Relaxed structures from a DFT study of gaseous Si(NEtMe)(OMe)2; name: (ethylmethylamido)dimethoxosilicon

They can include metastable forms and fragments. An ion may have rearranged or come apart. Learned potentials proposed many of the starting structures.

The neutral form of Si(NEtMe)(OMe)2 (5 C, 14 H, 1 N, 2 O and 1 Si atoms, doublet), relaxed in ωB97X-D3(BJ):
23
pbc="F F F"
Si 0.641 -0.344 -1.127
C -0.171 -0.172 2.575
C 0.988 -0.491 1.633
N 0.966 0.322 0.42
C 1.498 1.666 0.564
H -1.13 -0.369 2.073
H -0.119 -0.793 3.484
H -0.158 0.884 2.89
H 0.938 -1.552 1.347
H 1.954 -0.345 2.152
H 2.542 1.655 0.929
H 1.483 2.184 -0.406
H 0.898 2.263 1.273
C -0.888 -2.462 -1.834
O -0.416 -1.582 -0.826
H -1.389 -1.911 -2.648
H -0.066 -3.056 -2.268
H -1.615 -3.151 -1.377
C -1.238 1.474 -1.753
O -0.029 0.809 -2.102
H -1.561 2.083 -2.611
H -1.089 2.136 -0.882
H -2.036 0.753 -1.506

The cation of Si(NEtMe)(OMe)2 (5 C, 14 H, 1 N, 2 O and 1 Si atoms, charge +1, singlet), relaxed in ωB97X-D3(BJ):
23
pbc="F F F"
Si 0.779 0.323 -0.328
C -2.452 -1.015 0.709
C -1.104 -0.724 1.352
N 0.036 -0.926 0.426
C 0.433 -2.329 0.205
H -3.258 -0.869 1.445
H -2.518 -2.052 0.348
H -2.64 -0.342 -0.143
H -0.928 -1.375 2.223
H -1.071 0.309 1.73
H -0.405 -2.898 -0.222
H 0.728 -2.781 1.164
H 1.283 -2.381 -0.488
C -0.664 2.67 0.366
O 0.361 1.827 -0.197
H -1.653 2.22 0.207
H -0.469 2.806 1.438
H -0.605 3.636 -0.15
C 2.873 0.833 -2.059
O 2.009 -0.001 -1.249
H 2.573 1.887 -1.986
H 2.794 0.483 -3.096
H 3.899 0.7 -1.694

The anion of Si(NEtMe)(OMe)2 (5 C, 14 H, 1 N, 2 O and 1 Si atoms, charge -1, singlet), relaxed in ωB97X-D3(BJ):
23
pbc="F F F"
Si 0.873 0.179 -1.022
C -0.422 -0.794 2.363
C -0.996 -0.638 0.947
N -0.093 -1.024 -0.112
C 0.141 -2.436 -0.232
H 0.493 -0.189 2.448
H -1.148 -0.456 3.126
H -0.167 -1.844 2.587
H -1.26 0.42 0.788
H -1.943 -1.221 0.873
H 0.794 -2.62 -1.103
H -0.805 -3.003 -0.39
H 0.641 -2.893 0.651
C -1.344 1.024 -2.318
O -0.387 1.355 -1.361
H -1.885 1.934 -2.643
H -0.895 0.556 -3.222
H -2.097 0.306 -1.926
C 2.114 2.302 0.1
O 1.499 1.072 0.338
H 2.791 2.269 -0.782
H 1.375 3.107 -0.089
H 2.722 2.594 0.979

The neutral form of Si(NEtMe)(OMe) (4 C, 11 H, 1 N, 1 O and 1 Si atoms, singlet), relaxed in ωB97X-D3(BJ):
18
pbc="F F F"
Si -0.903 -0.448 1.317
C 0.743 1.235 -1.584
C 0.384 -0.2 -1.201
N -0.823 -0.289 -0.383
C -2.071 -0.191 -1.125
H 1.645 1.254 -2.216
H -0.069 1.724 -2.145
H 0.942 1.831 -0.681
H 0.24 -0.812 -2.11
H 1.215 -0.646 -0.636
H -2.925 -0.27 -0.433
H -2.16 0.772 -1.658
H -2.157 -1.003 -1.87
C 1.2 -0.597 2.996
O 0.724 -0.447 1.67
H 0.374 -0.702 3.723
H 1.802 0.283 3.275
H 1.839 -1.493 3.062

The cation of Si(NEtMe)(OMe) (4 C, 11 H, 1 N, 1 O and 1 Si atoms, charge +1, doublet), relaxed in ωB97X-D3(BJ):
18
pbc="F F F"
Si 0.86 0.164 0.055
C -0.224 -0.476 -2.516
C -1.301 -0.481 -1.447
N -0.749 -0.152 -0.121
C -1.71 -0.129 0.994
H 0.556 -1.231 -2.31
H 0.247 0.519 -2.615
H -0.65 -0.722 -3.5
H -1.781 -1.471 -1.379
H -2.086 0.257 -1.68
H -1.203 0.124 1.934
H -2.179 -1.119 1.094
H -2.487 0.623 0.792
C 2.614 0.837 2.17
O 1.369 0.51 1.51
H 2.487 1.817 2.646
H 3.439 0.867 1.446
H 2.799 0.065 2.928
